Relaxed structures from a DFT study of Sb on Al's site in Al2O3 (R-3c)

They can include metastable forms and reference structures, such as a clean host or a free molecule. Learned potentials proposed many of the starting structures, and made any amorphous part.

A periodic cell (Al75O114Sb, charge +1, net moment 1 μB), relaxed in HSE06:
190
Lattice="4.7596 10.9917 -4.3321 7.1393 -9.6178 -4.3321 -11.8989 -1.374 -4.3321" pbc="T T T"
Al 0 0 -11.066
Al -0.001 -2.749 -10.587
Al -2.38 1.376 -10.587
Al 2.382 1.373 -10.587
O -3.109 -5.387 -9.752
O -0.925 -4.124 -9.752
O -3.11 -2.864 -9.759
O 4.036 -1.262 -9.759
O 6.221 0.001 -9.752
O 4.035 1.26 -9.752
O -3.108 2.863 -9.752
O -0.925 4.126 -9.759
O -3.11 5.386 -9.752
O 1.648 -2.85 -9.741
O -0.725 -1.261 -9.738
O -3.291 -0.002 -9.741
O 1.455 0.002 -9.738
O -0.729 1.258 -9.738
O 1.645 2.851 -9.741
Al -4.759 -5.499 -8.909
Al -0.007 -5.495 -8.907
Al -2.378 -1.387 -8.923
Al 2.391 -1.367 -8.923
Al 7.143 -1.372 -8.909
Al 4.763 2.741 -8.907
Al -4.754 2.753 -8.907
Al -0.011 2.754 -8.923
Al -2.382 6.871 -8.909
Al -4.759 -8.244 -8.413
Al -2.388 -4.135 -8.436
Al 2.376 -4.125 -8.432
Al -4.76 0.005 -8.432
Al 0 0 -8.418
Al 4.776 -0.001 -8.436
Al 9.519 0 -8.413
Al -2.386 4.136 -8.436
Al 2.385 4.12 -8.432
Al -4.759 8.243 -8.413
O -3.838 -9.62 -7.58
O -6.409 -8.359 -7.58
O -1.655 -8.358 -7.581
O -4.032 -6.762 -7.584
O 0.726 -6.76 -7.578
O -6.218 -5.5 -7.59
O -1.461 -5.502 -7.586
O 3.299 -5.489 -7.578
O -4.036 -4.241 -7.589
O 0.728 -4.244 -7.585
O 5.494 -4.233 -7.589
O -6.412 -2.641 -7.589
O -1.667 -2.649 -7.608
O 3.119 -2.644 -7.587
O 7.873 -2.636 -7.59
O -3.849 -1.379 -7.587
O 5.692 -1.375 -7.589
O 10.444 -1.371 -7.58
O -6.403 -0.112 -7.578
O 3.128 -0.12 -7.608
O 7.872 -0.112 -7.584
O -4.039 1.491 -7.585
O 5.496 1.485 -7.586
O 10.251 1.486 -7.58
O 8.066 2.745 -7.581
O -6.216 2.752 -7.578
O -1.46 2.768 -7.608
O 3.312 2.752 -7.585
O -4.034 4.017 -7.586
O 0.731 4.023 -7.587
O 5.492 4.008 -7.578
O -6.41 5.612 -7.581
O -1.654 5.616 -7.589
O 3.105 5.601 -7.578
O -3.839 6.873 -7.584
O 0.92 6.874 -7.589
O -6.412 8.134 -7.58
O -1.653 8.135 -7.59
O -4.034 9.73 -7.58
O 0.915 -1.369 -7.539
O -1.642 -0.107 -7.539
O 0.729 1.476 -7.539
Al -0.018 -2.794 -6.764
Al -2.41 1.413 -6.764
Al 2.429 1.381 -6.764
Al -7.139 -6.871 -6.746
Al -2.385 -6.873 -6.744
Al 2.37 -6.858 -6.727
Al -4.78 -2.769 -6.746
Al 4.788 -2.756 -6.746
Al 9.52 -2.747 -6.746
Al -7.123 1.377 -6.727
Al 7.145 1.371 -6.744
Al -4.759 5.502 -6.744
Al -0.007 5.524 -6.746
Al 4.755 5.48 -6.727
Al -2.38 9.618 -6.746
Al 2.372 -9.614 -6.253
Al -4.764 -5.499 -6.265
Al -0.004 -5.528 -6.259
Al 4.753 -5.495 -6.257
Al -7.135 -1.368 -6.257
Al -2.459 -1.396 -6.298
Al 2.439 -1.433 -6.298
Al 7.145 -1.377 -6.265
Al -9.511 2.753 -6.253
Al -4.785 2.767 -6.259
Al 0.022 2.828 -6.298
Al 4.79 2.76 -6.259
Al -2.379 6.876 -6.265
Al 2.383 6.863 -6.257
Al 7.14 6.861 -6.253
O 4.031 -9.73 -5.417
O 1.65 -8.13 -5.411
O 6.412 -8.128 -5.412
O -0.928 -6.887 -5.417
O 3.836 -6.871 -5.414
O -3.115 -5.619 -5.42
O 1.651 -5.61 -5.414
O 6.409 -5.609 -5.416
O -0.731 -4.076 -5.406
O -5.5 -4.015 -5.425
O 4.032 -4.011 -5.42
O -3.331 -2.767 -5.426
O 6.227 -2.756 -5.425
O -8.061 -2.746 -5.416
O 1.441 -2.746 -5.406
O -0.863 -1.697 -5.421
O -10.244 -1.489 -5.412
O -5.489 -1.486 -5.42
O 4.062 -1.502 -5.426
O -7.868 0.114 -5.414
O -3.097 0.125 -5.406
O 1.902 0.101 -5.421
O 6.424 0.111 -5.42
O -10.441 1.375 -5.417
O -5.683 1.376 -5.414
O 3.896 1.404 -5.406
O -1.037 1.596 -5.421
O -7.865 2.636 -5.411
O 1.658 2.62 -5.406
O 6.429 2.639 -5.417
O -3.163 2.671 -5.406
O -5.5 4.248 -5.418
O 4.034 4.234 -5.414
O -0.73 4.268 -5.426
O -3.307 5.507 -5.42
O 1.458 5.496 -5.42
O 6.216 5.493 -5.411
O -0.726 6.771 -5.425
O 4.033 6.757 -5.414
O 1.653 8.354 -5.416
O 6.412 8.355 -5.417
O 3.833 9.616 -5.412
Sb 0 0 -4.706
Al 4.754 -8.242 -4.567
Al -2.401 -4.138 -4.58
Al 2.39 -4.13 -4.573
Al -9.514 0.005 -4.567
Al -4.771 -0.004 -4.573
Al 4.784 -0.011 -4.58
Al -2.382 4.148 -4.58
Al 2.383 4.134 -4.573
Al 4.762 8.237 -4.567
Al 2.381 -6.873 -4.087
Al -0.017 -2.859 -4.079
Al 4.764 -2.755 -4.099
Al -4.767 -2.747 -4.099
Al -7.142 1.375 -4.087
Al -2.467 1.445 -4.079
Al 2.486 1.414 -4.079
Al 0.005 5.503 -4.099
Al 4.762 5.498 -4.087
O 3.111 -5.386 -3.252
O 3.107 -2.862 -3.256
O -4.031 -1.26 -3.256
O -6.219 -0.001 -3.252
O 0.925 4.121 -3.256
O 3.109 5.387 -3.252
O 0.93 -4.151 -3.239
O -1.658 -2.873 -3.238
O 0.71 -1.314 -3.222
O -1.493 0.042 -3.222
O 3.317 0 -3.238
O -4.06 1.27 -3.239
O 0.783 1.272 -3.222
O -1.658 2.872 -3.238
O 3.131 2.881 -3.239
Al -2.403 -1.392 -2.389
Al 2.408 -1.385 -2.389
Al -0.004 2.777 -2.389
Al 0 0 -1.851

A periodic cell (Al75O114Sb), relaxed in HSE06:
190
Lattice="4.7596 10.9917 -4.3321 7.1393 -9.6178 -4.3321 -11.8989 -1.374 -4.3321" pbc="T T T"
Al 0.022 -0.002 -11.056
Al -0.007 -2.751 -10.59
Al -2.367 1.363 -10.581
Al 2.379 1.384 -10.588
O -0.932 -4.122 -9.75
O -3.115 -2.855 -9.759
O 3.917 -1.314 -9.77
O -3.306 -0.004 -9.761
O 4.04 1.255 -9.754
O -3.109 2.85 -9.759
O -3.103 5.375 -9.75
O -3.11 -5.382 -9.747
O 1.629 -2.878 -9.745
O -0.726 -1.265 -9.74
O 6.025 -0.335 -9.74
O 1.448 0.011 -9.742
O -0.727 1.268 -9.732
O 1.646 2.864 -9.742
O -0.923 4.119 -9.747
Al -4.755 -5.495 -8.901
Al -0.005 -5.489 -8.908
Al 7.143 -1.463 -8.877
Al -2.381 -1.375 -8.908
Al 2.331 -1.389 -8.905
Al -4.758 2.746 -8.908
Al -0.003 2.75 -8.901
Al 4.682 2.789 -8.877
Al -2.383 6.861 -8.908
Al -4.725 -8.232 -8.421
Al -2.383 -4.119 -8.423
Al 2.371 -4.113 -8.431
Al 4.724 -0.059 -8.418
Al -4.759 -0.001 -8.433
Al -0.01 0.01 -8.418
Al 9.588 -0.003 -8.418
Al -2.38 4.117 -8.423
Al 2.353 4.144 -8.421
Al -4.763 8.231 -8.431
O -3.827 -9.612 -7.574
O -1.648 -8.35 -7.574
O -6.394 -8.349 -7.58
O -4.025 -6.75 -7.576
O 0.713 -6.729 -7.605
O -6.213 -5.498 -7.576
O -1.466 -5.486 -7.58
O 3.309 -5.473 -7.592
O -4.032 -4.231 -7.585
O 0.717 -4.218 -7.594
O 5.489 -4.246 -7.574
O 7.866 -2.655 -7.58
O -6.403 -2.632 -7.584
O -1.657 -2.631 -7.587
O 3.096 -2.64 -7.57
O -3.838 -1.372 -7.59
O 0.913 -1.367 -7.584
O 10.45 -1.385 -7.577
O -6.407 -0.112 -7.589
O -1.658 -0.109 -7.584
O 3.096 -0.114 -7.577
O 7.868 -0.104 -7.634
O -4.032 1.483 -7.589
O 0.729 1.489 -7.576
O 5.496 1.481 -7.634
O -6.216 2.739 -7.584
O -1.459 2.745 -7.585
O 8.055 2.743 -7.634
O 3.288 2.758 -7.58
O -4.032 4.002 -7.587
O 0.719 4.01 -7.576
O -6.412 5.595 -7.584
O -1.655 5.594 -7.58
O 3.099 5.613 -7.574
O -3.844 6.851 -7.594
O 0.916 6.868 -7.574
O -6.401 8.121 -7.57
O -1.668 8.103 -7.605
O -4.054 9.723 -7.592
O 5.672 -1.405 -7.535
O 10.28 1.491 -7.535
O 5.467 4.034 -7.535
Al 2.357 -6.784 -6.758
Al 7.14 1.373 -6.76
Al -2.443 9.554 -6.758
Al -7.135 -6.869 -6.734
Al -2.38 -6.857 -6.733
Al 4.748 -2.766 -6.724
Al 9.518 -2.753 -6.734
Al -4.755 -2.746 -6.743
Al -0.006 -2.74 -6.742
Al -7.139 1.369 -6.743
Al -2.384 1.376 -6.743
Al 2.377 1.376 -6.734
Al -4.764 5.485 -6.742
Al -0.01 5.488 -6.733
Al 4.751 5.515 -6.724
Al -4.765 -5.492 -6.256
Al -0.004 -5.476 -6.253
Al 4.77 -5.5 -6.256
Al -7.134 -1.374 -6.259
Al -2.382 -1.37 -6.259
Al 2.382 -1.367 -6.258
Al -4.761 2.743 -6.259
Al 0 2.74 -6.256
Al -9.512 2.751 -6.256
Al -2.395 6.855 -6.253
Al 2.372 6.863 -6.256
Al 7.145 6.864 -6.258
Al 7.125 -1.38 -6.248
Al 4.763 2.763 -6.248
Sb 2.38 -9.618 -5.982
O 4.417 -9.73 -5.408
O 6.47 -8.11 -5.405
O 1.459 -7.798 -5.408
O 3.828 -6.875 -5.422
O -0.971 -6.831 -5.405
O -3.129 -5.595 -5.408
O 6.418 -5.606 -5.41
O 1.664 -5.483 -5.438
O -5.491 -4.012 -5.419
O -0.732 -3.998 -5.418
O 4.046 -4.008 -5.41
O -3.301 -2.755 -5.428
O 6.222 -2.753 -5.4
O -8.056 -2.749 -5.422
O 1.454 -2.72 -5.413
O -10.235 -1.49 -5.418
O -5.482 -1.489 -5.419
O -0.73 -1.481 -5.422
O 4.029 -1.487 -5.408
O -7.874 0.113 -5.428
O -3.109 0.118 -5.419
O 1.657 0.12 -5.418
O 6.41 0.116 -5.429
O -10.419 1.385 -5.408
O -5.687 1.37 -5.419
O -0.919 1.372 -5.419
O 3.846 1.377 -5.427
O -7.867 2.639 -5.419
O -3.103 2.64 -5.428
O 1.654 2.636 -5.415
O 6.416 2.634 -5.429
O -5.491 4.229 -5.422
O -0.729 4.209 -5.408
O 4.025 4.232 -5.4
O -3.311 5.486 -5.418
O 1.456 5.488 -5.41
O 6.218 5.498 -5.408
O -0.738 6.695 -5.405
O 4.026 6.743 -5.41
O 6.438 8.344 -5.413
O 1.652 8.366 -5.422
O 3.939 9.544 -5.438
Al -2.379 -4.117 -4.576
Al 2.392 -4.073 -4.573
Al -9.514 -0.004 -4.576
Al -4.759 -0.001 -4.568
Al 0.01 0 -4.576
Al 4.76 0.001 -4.576
Al -2.384 4.119 -4.576
Al 2.38 4.117 -4.569
Al 4.797 8.208 -4.573
Al 4.835 -8.197 -4.545
Al 2.348 -6.81 -4.085
Al -4.762 -2.762 -4.103
Al 0.013 -2.745 -4.098
Al 4.775 -2.745 -4.086
Al -7.149 1.383 -4.103
Al -2.366 1.378 -4.103
Al 2.385 1.375 -4.091
Al -0.006 5.46 -4.089
Al 4.756 5.481 -4.086
O -1.634 -2.877 -3.26
O 3.121 -2.856 -3.252
O -3.964 -1.288 -3.296
O 0.749 -1.26 -3.262
O -6.272 -0.045 -3.296
O -1.423 -0.002 -3.273
O 3.31 0.002 -3.255
O -4.041 1.332 -3.296
O 3.112 2.859 -3.252
O 3.114 -5.372 -3.245
O 0.927 -4.109 -3.238
O 0.743 1.264 -3.248
O -1.647 2.854 -3.242
O 0.927 4.113 -3.244
O 3.106 5.381 -3.244
Al -2.293 -1.398 -2.426
Al 2.391 -1.373 -2.41
Al 0.012 2.742 -2.401
Al 0.021 -0.007 -1.921

A periodic cell (Al75O114Sb, charge -1, net moment 1 μB), relaxed in HSE06:
190
Lattice="4.7596 10.9917 -4.3321 7.1393 -9.6178 -4.3321 -11.8989 -1.374 -4.3321" pbc="T T T"
Al -0.01 -0.002 -11.078
Al -0.015 -2.737 -10.585
Al -2.382 1.354 -10.585
Al 2.376 1.366 -10.594
O -3.112 -5.394 -9.757
O -0.909 -4.16 -9.804
O -3.096 -2.871 -9.767
O 1.646 -2.857 -9.754
O 4.03 -1.255 -9.752
O -0.725 -1.247 -9.767
O -3.318 -0.006 -9.767
O 1.467 0 -9.757
O 6.212 0.004 -9.751
O -0.703 1.291 -9.804
O 4.029 1.264 -9.751
O -3.109 2.853 -9.754
O -0.931 4.119 -9.751
O 1.653 2.837 -9.744
O -3.134 5.363 -9.745
Al -4.759 -5.501 -8.908
Al 0.002 -5.49 -8.916
Al 2.384 -1.372 -8.908
Al 7.139 -1.373 -8.907
Al -4.764 2.749 -8.908
Al -0.007 2.746 -8.916
Al 4.759 2.744 -8.905
Al -2.434 6.851 -8.908
Al -2.38 -1.375 -8.77
Al -2.374 -4.132 -8.452
Al -4.77 -0.001 -8.452
Al 0.005 0.009 -8.452
Al -4.761 -8.249 -8.421
Al 2.388 -4.118 -8.427
Al 4.764 0 -8.421
Al 9.519 -0.001 -8.447
Al -2.388 4.126 -8.427
Al 2.372 4.078 -8.425
Al -4.771 8.254 -8.42
O -1.541 -2.72 -7.717
O -3.964 -1.428 -7.717
O -1.633 0.024 -7.717
O -3.833 -9.624 -7.594
O -6.416 -8.36 -7.594
O -1.663 -8.355 -7.581
O -4.037 -6.774 -7.581
O 0.721 -6.753 -7.578
O -6.226 -5.515 -7.594
O -1.462 -5.508 -7.584
O 3.307 -5.48 -7.568
O -4.047 -4.269 -7.609
O 0.746 -4.253 -7.59
O 5.5 -4.225 -7.586
O -6.435 -2.643 -7.59
O 3.129 -2.636 -7.594
O 7.874 -2.635 -7.591
O 0.96 -1.371 -7.609
O 5.688 -1.377 -7.594
O 10.442 -1.373 -7.603
O -6.418 -0.103 -7.584
O 3.125 -0.111 -7.581
O 7.869 -0.114 -7.603
O -4.053 1.516 -7.609
O 0.741 1.487 -7.584
O 5.491 1.491 -7.594
O 10.246 1.485 -7.603
O 3.307 2.736 -7.581
O 8.06 2.741 -7.591
O -6.227 2.76 -7.581
O -1.45 2.772 -7.59
O -4.042 4.026 -7.594
O 0.728 3.999 -7.578
O 5.485 4.008 -7.58
O -6.411 5.613 -7.594
O -1.667 5.603 -7.568
O 3.105 5.571 -7.579
O -3.851 6.875 -7.586
O -6.415 8.135 -7.591
O -1.676 8.128 -7.575
O -4.03 9.732 -7.58
O 0.911 6.835 -7.532
Al -4.774 -2.767 -6.8
Al 0.023 -2.752 -6.8
Al -2.388 1.395 -6.799
Al -7.14 -6.885 -6.741
Al -2.392 -6.875 -6.738
Al 2.369 -6.851 -6.724
Al 4.772 -2.742 -6.741
Al 9.523 -2.739 -6.746
Al -7.137 1.386 -6.738
Al 2.389 1.365 -6.738
Al 7.146 1.365 -6.746
Al -4.771 5.503 -6.741
Al -0.012 5.476 -6.724
Al 4.758 5.486 -6.732
Al -2.387 9.623 -6.732
Al -4.778 -5.493 -6.255
Al -0.009 -5.493 -6.265
Al 4.768 -5.5 -6.259
Al -7.132 -1.369 -6.265
Al 2.386 -1.393 -6.255
Al 7.157 -1.367 -6.253
Al 0.001 2.738 -6.265
Al 4.768 2.747 -6.262
Al -9.523 2.754 -6.262
Al -4.747 2.762 -6.255
Al -2.381 6.878 -6.259
Al 7.132 6.863 -6.259
Al 2.382 -9.609 -6.242
Al 2.37 6.866 -6.242
Sb -2.38 -1.375 -5.638
O 6.372 0.118 -5.472
O 4.037 -9.73 -5.432
O 1.644 -8.134 -5.402
O 6.417 -8.131 -5.419
O -0.922 -6.876 -5.415
O 3.839 -6.866 -5.411
O -3.119 -5.675 -5.406
O 1.646 -5.624 -5.411
O 6.418 -5.612 -5.42
O -5.611 -4.059 -5.431
O -0.736 -3.998 -5.419
O 4.062 -4.023 -5.413
O -3.507 -3.11 -5.403
O 1.561 -2.83 -5.431
O -8.073 -2.736 -5.411
O 6.222 -2.746 -5.422
O -10.245 -1.48 -5.402
O -5.474 -1.486 -5.419
O -0.313 -1.484 -5.403
O 4.037 -1.493 -5.419
O -7.873 0.113 -5.415
O 1.714 0.135 -5.406
O -3.319 0.47 -5.403
O -10.438 1.374 -5.419
O -5.734 1.416 -5.406
O -0.929 1.361 -5.419
O 3.855 1.386 -5.412
O -7.888 2.644 -5.412
O 1.655 2.639 -5.415
O 6.405 2.643 -5.425
O -3.089 2.766 -5.431
O -5.485 4.242 -5.419
O -0.712 4.237 -5.411
O 4.03 4.23 -5.419
O -3.307 5.528 -5.413
O 1.462 5.49 -5.402
O 6.211 5.491 -5.42
O -0.733 6.757 -5.411
O 4.029 6.751 -5.419
O 1.648 8.36 -5.432
O 6.414 8.351 -5.411
O 3.835 9.612 -5.432
Al 4.761 -8.245 -4.575
Al 2.423 -4.161 -4.576
Al -9.522 0.002 -4.573
Al 4.764 -0.006 -4.584
Al 2.383 4.122 -4.573
Al -2.368 4.177 -4.576
Al 4.758 8.242 -4.575
Al -2.376 -4.23 -4.535
Al -4.854 0.05 -4.536
Al 0.091 0.056 -4.535
Al 2.376 -6.886 -4.088
Al -4.814 -2.82 -4.092
Al 0.089 -2.761 -4.092
Al 4.76 -2.758 -4.095
Al -7.173 1.402 -4.093
Al 2.421 1.388 -4.093
Al -2.414 1.457 -4.092
Al 0.015 5.5 -4.088
Al 4.757 5.499 -4.089
O 3.111 -5.399 -3.254
O -1.62 -2.9 -3.253
O -4.081 -1.27 -3.253
O -1.439 0.046 -3.253
O 3.102 5.383 -3.262
O 0.937 -4.143 -3.243
O 3.12 -2.872 -3.236
O 0.764 -1.256 -3.2
O -6.247 0.02 -3.247
O 3.311 0.003 -3.246
O -4.055 1.288 -3.2
O 0.762 1.277 -3.246
O -1.641 2.882 -3.243
O 3.116 2.869 -3.249
O 0.925 4.119 -3.248
Al -2.38 -1.375 -2.468
Al 2.402 -1.375 -2.392
Al 0.009 2.75 -2.4
Al 0.008 -0.007 -1.909

A periodic cell (Al75O114Sb, charge -3, net moment 1 μB), relaxed in HSE06:
190
Lattice="4.7596 10.9917 -4.3321 7.1393 -9.6178 -4.3321 -11.8989 -1.374 -4.3321" pbc="T T T"
Al -0.001 -0.011 -11.081
Al -0.015 -2.744 -10.579
Al -2.375 1.346 -10.579
Al 2.384 1.343 -10.594
O -0.86 -4.172 -9.858
O -3.136 -5.439 -9.798
O 1.66 -2.856 -9.76
O 4.038 -1.256 -9.761
O -0.707 -1.223 -9.81
O -3.324 -0.002 -9.781
O 1.48 -0.011 -9.762
O -0.695 1.294 -9.813
O -0.934 4.111 -9.751
O -3.105 -2.876 -9.744
O 6.209 0.012 -9.731
O 4.029 1.258 -9.744
O -3.11 2.847 -9.748
O 1.658 2.779 -9.733
O -3.111 5.374 -9.734
Al -4.767 -5.526 -9.001
Al -0.033 -5.45 -8.921
Al 2.394 -1.375 -8.903
Al 7.148 -1.375 -8.898
Al -4.762 2.742 -8.893
Al -0.008 2.73 -8.91
Al 4.757 2.739 -8.897
Al -2.368 6.871 -8.918
Al -2.36 -1.374 -8.787
Al -4.779 -0.007 -8.456
Al -4.763 -8.261 -8.431
Al 2.375 -4.118 -8.426
Al 0 -0.01 -8.45
Al 4.771 -0.003 -8.423
Al 9.53 -0.011 -8.422
Al -2.377 4.112 -8.418
Al 2.366 4.052 -8.413
Al -4.756 8.24 -8.424
Al -2.468 -4.035 -8.016
O -4.266 -4.32 -7.775
O -1.398 -2.64 -7.844
O -3.989 -1.46 -7.797
O -1.637 0.005 -7.751
O -3.833 -9.637 -7.605
O -6.413 -8.371 -7.594
O -1.677 -8.361 -7.579
O -4.041 -6.8 -7.587
O 0.712 -6.74 -7.569
O -6.277 -5.556 -7.595
O -1.476 -5.517 -7.558
O 3.304 -5.476 -7.567
O 0.746 -4.245 -7.581
O 5.499 -4.235 -7.603
O -6.453 -2.637 -7.588
O 3.142 -2.639 -7.611
O 7.878 -2.638 -7.589
O 0.993 -1.359 -7.61
O 5.687 -1.381 -7.608
O 10.445 -1.381 -7.593
O -6.437 -0.092 -7.598
O 3.139 -0.108 -7.581
O 7.872 -0.116 -7.598
O -4.057 1.492 -7.59
O 0.736 1.472 -7.582
O 5.492 1.493 -7.59
O 10.25 1.486 -7.595
O -1.463 2.743 -7.581
O 3.307 2.725 -7.572
O 8.06 2.743 -7.583
O -6.228 2.761 -7.58
O -4.033 4.018 -7.59
O 0.722 3.977 -7.567
O 5.485 4.005 -7.572
O -6.386 5.611 -7.613
O -1.64 5.61 -7.593
O 3.114 5.559 -7.59
O -3.825 6.872 -7.586
O 0.943 6.853 -7.619
O -6.397 8.13 -7.598
O -1.647 8.134 -7.576
O -4.02 9.727 -7.585
Al -4.776 -2.785 -6.807
Al 0.013 -2.701 -6.756
Al 4.769 -2.746 -6.753
Al -2.386 1.281 -6.759
Al 0.015 5.492 -6.755
Al -7.146 -6.9 -6.734
Al -2.401 -6.909 -6.716
Al 2.365 -6.838 -6.719
Al -7.15 1.395 -6.737
Al 2.382 1.354 -6.734
Al 7.147 1.361 -6.743
Al -4.762 5.502 -6.74
Al 4.767 5.489 -6.732
Al -2.372 9.631 -6.737
Al 9.53 -2.758 -6.628
Al -4.779 -5.513 -6.303
Al 0.017 -5.498 -6.259
Al 4.756 -5.509 -6.272
Al -7.183 -1.343 -6.265
Al -0.023 2.73 -6.266
Al 4.765 2.743 -6.255
Al -9.533 2.75 -6.273
Al -2.371 6.881 -6.269
Al 2.395 6.876 -6.286
Al 2.386 -9.584 -6.209
O -2.902 -3.651 -6.215
Al 2.378 -1.396 -6.243
Al 7.166 -1.377 -6.245
Al -4.741 2.757 -6.242
Al 7.144 6.86 -6.248
O -5.491 -4.005 -5.452
O 6.183 -2.761 -5.476
Sb -2.737 -1.686 -5.538
O 6.353 0.118 -5.491
O 4.043 -9.723 -5.392
O 1.644 -8.128 -5.377
O 6.413 -8.147 -5.427
O -0.915 -6.897 -5.413
O 3.846 -6.87 -5.402
O -3.158 -5.807 -5.364
O 1.669 -5.64 -5.402
O 6.402 -5.638 -5.441
O -0.612 -4.055 -5.357
O 4.064 -4.038 -5.417
O -8.074 -2.753 -5.415
O 1.627 -2.847 -5.433
O -10.241 -1.486 -5.402
O -0.256 -1.524 -5.383
O 4.034 -1.492 -5.42
O -7.92 0.149 -5.429
O 1.711 0.142 -5.407
O -10.456 1.362 -5.433
O -5.758 1.443 -5.399
O -0.944 1.353 -5.422
O 3.848 1.385 -5.411
O 1.646 2.639 -5.421
O 6.403 2.643 -5.42
O -7.903 2.656 -5.408
O -3.101 2.749 -5.418
O -5.481 4.244 -5.415
O -0.717 4.243 -5.425
O 4.03 4.224 -5.421
O -3.294 5.522 -5.425
O 1.466 5.499 -5.435
O 6.222 5.481 -5.414
O 4.039 6.737 -5.412
O -0.716 6.763 -5.432
O 6.42 8.343 -5.404
O 1.65 8.353 -5.431
O 3.839 9.618 -5.406
O -5.676 -1.376 -5.331
O -3.339 0.426 -5.339
Al 4.766 -8.249 -4.565
Al -2.344 -4.275 -4.635
Al 2.432 -4.168 -4.565
Al -9.536 0 -4.577
Al 0.031 0.001 -4.585
Al 4.756 -0.009 -4.583
Al 2.379 4.127 -4.58
Al -2.368 4.163 -4.585
Al 4.76 8.235 -4.565
Al -4.894 0.083 -4.518
Al 2.378 -6.89 -4.081
Al 0.093 -2.759 -4.094
Al 4.767 -2.769 -4.099
Al -4.765 -2.676 -4.105
Al -7.194 1.425 -4.092
Al -2.436 1.422 -4.091
Al 2.389 1.379 -4.1
Al 0.02 5.505 -4.102
Al 4.749 5.502 -4.082
O -1.466 0.001 -3.265
O 0.731 1.258 -3.26
O -1.653 2.864 -3.251
O 3.102 2.862 -3.256
O 0.909 4.102 -3.279
O 3.094 5.371 -3.272
O 3.11 -5.414 -3.24
O 0.963 -4.144 -3.223
O -1.563 -2.898 -3.181
O 3.134 -2.88 -3.227
O 0.771 -1.264 -3.174
O 3.293 0.004 -3.244
O -6.275 0.071 -3.209
O -4.067 1.322 -3.174
O -4.108 -1.178 -3.136
Al -2.382 -1.385 -2.421
Al 2.399 -1.391 -2.392
Al -0.003 2.733 -2.42
Al 0.011 -0.023 -1.93
